Relaxed surfaces of TcNaZn6Mo16O56 (P1)

Miller indices refer to the conventional cell with roughly a = 10.7 Å, b = 10.4 Å, c = 15.6 Å, alpha = 87.3°, beta = 84.7°, gamma = 58.6°. A slab's termination, or an adsorbate's site, needn't be the most stable one. Unless it was free, the lattice is the bulk crystal's, which may come from another functional.

A (010) slab (32 Mo, 2 Na, 112 O, 2 Tc and 12 Zn atoms, net moment 8 μB), relaxed in r2SCAN with the first 84 atoms held:
160
Lattice="10.6824 0 0 1.4495 15.5445 0 0 0 32.5401" pbc="T T F"
O 2.377 11.018 11.836
O 7.097 3.237 11.923
O 7.647 10.867 11.874
O 3.213 1.003 12.017
O 9.39 8.82 11.995
Mo 2.243 2.649 13.448
Mo 7.622 2.675 13.448
Mo 8.302 10.409 13.423
Mo 2.955 10.466 13.383
O 3.903 3.163 13.626
O 9.943 10.962 13.641
O 3.391 5.947 13.708
O 4.604 10.957 13.678
O 9.469 13.723 13.704
O 9.285 3.149 13.771
O 8.889 5.932 13.777
O 4.107 13.715 13.783
O 2.455 8.745 14.03
O 7.057 0.95 14.122
O 6.097 6.35 14.063
O 1.767 0.968 14.229
O 7.872 8.709 14.171
Zn 4.969 4.713 14.286
O 6.737 14.146 14.306
Zn 5.645 12.491 14.42
Zn 10.968 12.517 14.386
O 1.394 14.189 14.374
O 6.659 3.648 14.548
Zn 10.304 4.69 14.55
O 2 11.435 14.473
O 7.356 11.401 14.501
O 1.342 3.658 14.55
O 0.764 6.385 14.625
Mo 7.68 6.904 14.565
Mo 8.364 14.724 14.604
Mo 2.395 6.999 14.663
Mo 3.027 14.727 14.69
O 4.401 4.725 16.166
O 10.364 12.429 16.247
O 7.874 6.663 16.268
O 2.996 6.933 16.298
O 5.025 12.4 16.279
O 8.737 14.527 16.29
O 9.7 4.626 16.439
O 3.393 14.495 16.374
Mo 3.712 5.246 17.682
O 2.061 4.854 17.795
Mo 4.313 12.881 17.797
Mo 9.632 12.89 17.761
Mo 8.87 5.192 17.87
O 7.972 12.364 17.895
O 7.155 4.661 17.971
O 8.481 9.683 18.04
O 2.655 12.348 17.971
O 2.587 1.725 18.06
O 7.842 1.917 18.124
O 3.184 9.594 18.154
Tc 6.207 3.006 18.542
Na 0.836 3.105 18.547
O 9.323 6.906 18.521
O 11.21 9.185 18.604
O 9.945 14.55 18.646
O 4.192 6.815 18.655
Zn 1.628 10.834 18.742
Zn 6.959 10.868 18.735
O 4.784 14.524 18.652
O 4.531 4.046 18.761
O 5.92 9.175 18.781
O 10.46 1.105 18.878
O 5.262 1.276 18.853
O 5.211 11.863 18.892
O 10.542 11.887 18.861
Mo 9.569 8.694 18.963
Mo 3.55 0.767 19.084
Mo 8.803 0.765 19.113
O 9.593 4.259 19.096
Mo 4.286 8.622 19.08
O 9.227 8.95 20.639
O 2.15 10.896 20.629
O 7.562 11.046 20.592
O 3.105 1.066 20.726
O 6.771 3.17 20.659
O 8.398 1.031 20.773
O 3.893 8.848 20.751
O 9.532 5.186 7.417
O 4.96 12.913 7.444
O 10.234 12.908 7.492
O 4.599 4.432 8.181
Mo 4.438 12.872 9.046
Mo 9.12 5.221 9.052
O 2.75 12.385 9.098
Mo 9.782 12.893 9.116
O 7.431 4.992 9.2
O 8.095 12.41 9.248
O 3.381 9.689 9.287
O 8.065 1.822 9.355
O 2.739 1.965 9.383
O 1.983 4.664 9.36
O 8.751 9.661 9.386
Mo 3.752 5.048 9.516
O 4.054 6.895 9.721
Tc 1.034 2.964 9.761
Na 6.242 3.131 9.764
O 9.599 6.879 9.812
O 4.609 14.591 9.828
O 10.009 3.915 9.949
O 6.086 9.06 9.922
Zn 1.837 10.834 9.931
O 10.097 14.598 9.885
O 10.763 1.216 10.024
Zn 7.161 10.798 9.951
O 5.425 11.746 9.969
O 10.783 11.753 10
O 11.479 9.099 10.074
O 5.305 1.017 10.155
Mo 4.415 8.656 10.224
Mo 9.03 0.811 10.321
Mo 9.81 8.648 10.322
Mo 3.63 0.756 10.359
O 4.402 4.227 10.866
O 1.571 3.124 11.91
O 4.045 8.912 11.897
O 8.66 1.09 11.988
O 1.372 3.149 20.731
O 0.939 6.164 22.147
O 6.194 6.172 22.072
Mo 8.167 10.47 22.12
O 1.633 13.938 22.081
O 6.959 13.961 22.105
Mo 2.057 2.683 22.221
Mo 7.415 2.672 22.206
Mo 2.818 10.431 22.17
O 9.064 3.247 22.396
O 3.713 3.299 22.352
O 4.45 11.058 22.354
O 9.803 11.055 22.38
Zn 4.922 4.787 22.725
Zn 10.307 4.767 22.71
O 7.675 8.749 22.731
Zn 5.672 12.577 22.714
Zn 11.023 12.58 22.71
O 1.597 0.956 22.887
O 6.915 0.986 22.921
O 2.371 8.744 22.885
O 8.913 6.041 23.069
Mo 7.391 6.933 23.137
O 1.855 11.423 23.249
O 7.189 11.417 23.227
O 4.304 13.81 23.217
O 9.649 13.828 23.181
Mo 2.767 14.687 23.226
Mo 8.112 14.699 23.236
O 6.469 3.681 23.285
O 3.594 6.045 23.311
Mo 2.066 6.927 23.281
O 1.117 3.659 23.351
O 6.796 6.834 24.709
O 1.373 6.834 24.813
O 2.088 14.535 24.76
O 7.466 14.521 24.781

A (010) slab (32 Mo, 2 Na, 112 O, 2 Tc and 12 Zn atoms, net moment 6 μB), relaxed in r2SCAN with the first 86 atoms held:
160
Lattice="10.6824 0 0 1.4495 15.5445 0 0 0 32.5126" pbc="T T F"
O 9.898 4.696 11.74
O 5.18 12.401 11.821
O 8.493 6.904 11.872
O 10.522 12.372 11.853
O 3.552 14.499 11.864
O 8.891 14.467 11.948
O 4.515 4.597 12.013
Mo 9.21 5.218 13.256
Mo 4.447 12.862 13.335
O 7.558 4.826 13.369
Mo 3.685 5.164 13.444
Mo 9.811 12.853 13.371
O 1.97 4.633 13.545
O 2.787 12.335 13.469
O 8.153 12.32 13.544
O 8.084 1.697 13.634
O 3.297 9.654 13.614
O 2.657 1.889 13.698
O 8.682 9.565 13.728
Tc 1.022 2.977 14.116
Na 6.333 3.077 14.121
O 4.139 6.877 14.095
O 9.69 6.786 14.229
O 6.025 9.157 14.177
O 4.761 14.521 14.22
O 10.282 14.496 14.226
O 10.029 4.018 14.335
Zn 1.775 10.839 14.309
Zn 7.126 10.806 14.316
O 10.76 1.247 14.427
O 11.417 9.146 14.355
O 5.357 11.858 14.434
O 5.275 1.076 14.452
Mo 4.384 8.666 14.537
O 10.708 11.835 14.466
Mo 3.618 0.737 14.687
Mo 9.048 0.738 14.658
O 4.408 4.231 14.67
Mo 9.784 8.594 14.654
O 1.586 3.141 16.233
O 4.042 8.922 16.213
O 7.647 10.867 16.203
O 2.377 11.018 16.166
O 3.213 1.003 16.347
O 8.603 1.038 16.3
O 7.097 3.237 16.253
O 9.39 8.82 16.325
Mo 2.955 10.466 17.713
Mo 2.243 2.649 17.778
Mo 7.622 2.675 17.778
Mo 8.302 10.409 17.753
O 3.903 3.163 17.956
O 3.391 5.947 18.037
O 4.604 10.957 18.008
O 9.943 10.962 17.971
O 9.469 13.723 18.034
O 9.285 3.149 18.101
O 8.889 5.932 18.107
O 4.107 13.715 18.112
O 6.097 6.35 18.393
O 2.455 8.745 18.36
O 7.057 0.95 18.452
O 7.872 8.709 18.501
O 1.767 0.968 18.559
Zn 4.969 4.713 18.616
O 6.737 14.146 18.636
Zn 5.645 12.491 18.75
Zn 10.968 12.517 18.716
O 1.394 14.189 18.704
O 2 11.435 18.802
O 7.356 11.401 18.831
O 6.659 3.648 18.878
O 1.342 3.658 18.88
Zn 10.304 4.69 18.88
Mo 7.68 6.904 18.895
Mo 8.364 14.724 18.934
O 0.764 6.385 18.955
Mo 2.395 6.999 18.993
Mo 3.027 14.727 19.02
O 4.401 4.725 20.496
O 7.874 6.663 20.598
O 2.996 6.933 20.628
O 5.025 12.4 20.609
O 10.364 12.429 20.577
O 8.737 14.527 20.62
O 3.393 14.495 20.704
O 8.052 10.69 7.417
O 2.679 10.504 7.453
O 2.12 2.928 7.557
Mo 8.477 10.459 9.032
Mo 3.159 10.41 9.065
Mo 2.504 2.684 9.181
O 9.648 3.085 9.184
O 10.18 10.837 9.246
O 4.846 10.888 9.19
O 3.678 5.818 9.337
O 8.868 5.844 9.297
O 4.232 13.626 9.284
O 4.206 3.049 9.431
O 9.568 13.549 9.357
O 8.121 8.659 9.53
Mo 8.007 2.62 9.589
O 7.444 0.8 9.67
O 2.067 0.903 9.671
O 0.906 6.449 9.652
O 2.918 8.63 9.691
Zn 10.521 4.759 9.854
Zn 5.787 12.489 9.938
O 1.526 14.222 9.904
O 2.168 11.494 10.036
O 7.495 11.505 10.05
Zn 11.139 12.451 9.966
O 6.857 14.222 9.956
Zn 5.14 4.696 10.133
Mo 2.538 6.87 10.129
O 1.547 3.786 10.169
O 6.852 3.761 10.227
O 6.244 6.455 10.172
Mo 7.913 6.958 10.225
Mo 8.534 14.629 10.247
Mo 3.187 14.687 10.177
O 2.721 6.644 11.837
O 9.765 4.655 20.77
O 2.675 1.814 21.533
Mo 3.843 5.404 22.018
O 11.236 9.502 22.04
O 8.364 9.787 22.005
Mo 9.831 13.008 22.133
Mo 4.453 13.07 22.115
Mo 9.055 5.306 22.208
O 2.23 4.954 22.356
O 7.334 4.708 22.45
O 2.852 12.448 22.463
O 8.194 12.511 22.538
O 5.341 1.729 22.621
O 9.536 7.072 22.61
O 10.329 14.708 22.722
Mo 3.594 1.133 22.784
O 4.406 7.063 22.806
Mo 9.717 8.937 22.756
Zn 1.714 10.888 22.803
Zn 7.012 10.977 22.823
O 4.952 14.812 22.755
O 7.996 2.09 22.876
Tc 6.395 3.211 23.209
O 4.761 4.348 23.152
O 10.829 12.032 23.198
O 5.484 12.187 23.218
Na 1.193 3.232 23.448
O 9.894 4.503 23.446
O 3.097 9.701 23.404
O 10.689 1.334 23.502
O 5.999 9.469 23.461
Mo 9.056 0.814 23.614
Mo 4.466 8.644 23.788
O 2.933 1.758 24.221
O 9.719 9.332 24.394
O 6.546 3.21 24.881
O 8.658 0.614 25.239
O 4.4 8.262 25.425
